Relaxed structures from a DFT study of these cases:
- C in place of one Rh atom in the top plane of the Rh(100) surface
- C in place of one Rh atom 1.8 Å below the Rh(100) surface
- C in place of one Rh atom 3.7 Å below the Rh(100) surface

They can include metastable forms, forms that only their symmetry keeps from distorting, and reference structures, such as a clean host or a free molecule. Many lattices were held, and may come from another functional. Learned potentials proposed many of the starting structures, and made any amorphous part.

A slab (1 C and 47 Rh atoms), relaxed in rev-vdW-DF2 with the first 16 atoms held:
48
Lattice="7.6136 0 0 0 7.6136 0 0 0 23" pbc="T T F"
Rh 1.903 0 5.5
Rh 5.71 0 5.5
Rh 0 1.903 5.5
Rh 3.807 1.903 5.5
Rh 1.903 3.807 5.5
Rh 5.71 3.807 5.5
Rh 0 5.71 5.5
Rh 3.807 5.71 5.5
Rh 0 0 7.403
Rh 3.807 0 7.403
Rh 1.903 1.903 7.403
Rh 5.71 1.903 7.403
Rh 0 3.807 7.403
Rh 3.807 3.807 7.403
Rh 1.903 5.71 7.403
Rh 5.71 5.71 7.403
Rh 1.903 0.007 9.304
Rh 5.71 0.002 9.294
Rh 3.813 1.904 9.296
Rh 7.608 1.904 9.296
Rh 1.903 3.804 9.297
Rh 5.71 3.804 9.292
Rh 3.814 5.708 9.299
Rh 7.606 5.708 9.299
Rh 0.012 0.001 11.228
Rh 3.795 0.001 11.228
Rh 1.903 1.909 11.217
Rh 5.71 1.897 11.218
Rh 0.003 3.806 11.218
Rh 3.804 3.806 11.218
Rh 1.903 5.704 11.228
Rh 5.71 5.717 11.201
Rh 3.812 1.915 13.104
Rh 7.608 1.915 13.104
Rh 1.903 3.831 13.127
Rh 5.71 3.822 13.086
Rh 0.009 5.693 13.117
Rh 3.797 5.693 13.117
Rh 1.903 7.586 13.098
Rh 5.71 7.607 13.104
Rh 5.71 1.908 14.934
Rh 3.852 3.804 14.926
Rh 7.569 3.804 14.926
Rh 5.71 5.695 14.927
Rh 3.839 7.585 15.019
Rh 7.581 7.585 15.019
C 1.903 0.134 15.127
Rh 1.903 2.064 15.053

A slab (1 C and 47 Rh atoms), relaxed in rev-vdW-DF2 with the first 16 atoms held:
48
Lattice="7.6136 0 0 0 7.6136 0 0 0 23" pbc="T T F"
Rh 1.903 0 5.5
Rh 5.71 0 5.5
Rh 0 1.903 5.5
Rh 3.807 1.903 5.5
Rh 1.903 3.807 5.5
Rh 5.71 3.807 5.5
Rh 0 5.71 5.5
Rh 3.807 5.71 5.5
Rh 0 0 7.403
Rh 3.807 0 7.403
Rh 1.903 1.903 7.403
Rh 5.71 1.903 7.403
Rh 0 3.807 7.403
Rh 3.807 3.807 7.403
Rh 1.903 5.71 7.403
Rh 5.71 5.71 7.403
Rh 1.904 0 9.291
Rh 5.71 0 9.291
Rh 0 1.904 9.307
Rh 3.807 1.903 9.297
Rh 1.904 3.807 9.291
Rh 5.71 3.807 9.291
Rh 0 5.71 9.297
Rh 3.807 5.71 9.287
Rh 0 0.027 11.226
Rh 1.877 1.903 11.226
Rh 5.737 1.903 11.226
Rh 0 3.78 11.226
Rh 3.807 3.808 11.204
Rh 1.905 5.71 11.204
Rh 5.709 5.71 11.204
Rh 3.807 7.613 11.204
Rh 1.889 0.014 13.083
Rh 5.724 0.014 13.083
Rh 3.807 1.903 13.072
Rh 1.889 3.793 13.083
Rh 5.724 3.793 13.083
Rh 0 5.71 13.072
Rh 3.807 5.71 13.103
Rh 3.807 3.817 14.92
Rh 1.913 5.71 14.92
Rh 5.7 5.71 14.92
Rh 3.807 7.604 14.92
Rh 1.948 1.903 14.959
Rh 5.666 1.903 14.959
Rh 0 3.851 14.959
Rh 0 7.57 14.959
C 0 1.903 15.147

A slab (1 C and 47 Rh atoms), relaxed in rev-vdW-DF2 with the first 16 atoms held:
48
Lattice="7.6136 0 0 0 7.6136 0 0 0 23" pbc="T T F"
Rh 1.903 0 5.5
Rh 5.71 0 5.5
Rh 0 1.903 5.5
Rh 3.807 1.903 5.5
Rh 1.903 3.807 5.5
Rh 5.71 3.807 5.5
Rh 0 5.71 5.5
Rh 3.807 5.71 5.5
Rh 0 0 7.403
Rh 3.807 0 7.403
Rh 1.903 1.903 7.403
Rh 5.71 1.903 7.403
Rh 0 3.807 7.403
Rh 3.807 3.807 7.403
Rh 1.903 5.71 7.403
Rh 5.71 5.71 7.403
Rh 1.919 0.024 9.277
Rh 5.694 0.025 9.277
Rh 0 1.922 9.314
Rh 3.807 1.907 9.297
Rh 1.907 3.782 9.301
Rh 5.707 3.782 9.301
Rh 0 5.674 9.251
Rh 3.807 5.706 9.291
Rh 3.807 0.036 11.232
Rh 0 0.074 11.226
Rh 1.893 1.916 11.226
Rh 5.72 1.916 11.226
Rh 3.807 3.771 11.234
C 0 5.671 11.233
Rh 1.981 5.685 11.223
Rh 5.633 5.685 11.223
Rh 0 1.936 13.117
Rh 1.89 3.782 13.144
Rh 5.723 3.782 13.144
Rh 3.807 5.71 13.15
Rh 1.917 0.019 13.172
Rh 5.697 0.019 13.172
Rh 3.807 1.904 13.151
Rh 0 5.662 13.205
Rh 0 0.024 14.97
Rh 1.904 1.905 14.984
Rh 5.71 1.905 14.984
Rh 0 3.774 14.984
Rh 3.807 3.807 14.966
Rh 1.909 5.706 14.982
Rh 5.704 5.706 14.982
Rh 3.807 7.607 14.984

A slab (1 C and 47 Rh atoms), relaxed in rev-vdW-DF2 with the first 16 atoms held:
48
Lattice="7.6136 0 0 0 7.6136 0 0 0 23" pbc="T T F"
Rh 1.903 0 5.5
Rh 5.71 0 5.5
Rh 0 1.903 5.5
Rh 3.807 1.903 5.5
Rh 1.903 3.807 5.5
Rh 5.71 3.807 5.5
Rh 0 5.71 5.5
Rh 3.807 5.71 5.5
Rh 0 0 7.403
Rh 3.807 0 7.403
Rh 1.903 1.903 7.403
Rh 5.71 1.903 7.403
Rh 0 3.807 7.403
Rh 3.807 3.807 7.403
Rh 1.903 5.71 7.403
Rh 5.71 5.71 7.403
Rh 1.914 0 9.317
Rh 5.7 0 9.317
Rh 3.807 1.893 9.317
Rh 3.807 5.721 9.317
Rh 0 1.83 9.383
C 0 3.807 9.413
Rh 1.977 3.807 9.383
Rh 5.637 3.807 9.383
Rh 0 5.784 9.383
Rh 0 0 11.293
Rh 3.807 0 11.261
Rh 1.921 1.886 11.281
Rh 5.693 1.886 11.281
Rh 3.807 3.807 11.293
Rh 1.921 5.728 11.281
Rh 5.693 5.728 11.281
Rh 0 1.943 13.13
Rh 1.864 3.807 13.13
Rh 5.749 3.807 13.13
Rh 0 5.671 13.13
Rh 1.906 0 13.183
Rh 5.708 0 13.183
Rh 3.807 1.901 13.183
Rh 3.807 5.713 13.183
Rh 0 0 14.97
Rh 3.807 0 14.998
Rh 1.891 1.916 14.993
Rh 5.723 1.916 14.993
Rh 0 3.807 14.984
Rh 3.807 3.807 14.97
Rh 1.891 5.698 14.993
Rh 5.723 5.698 14.993
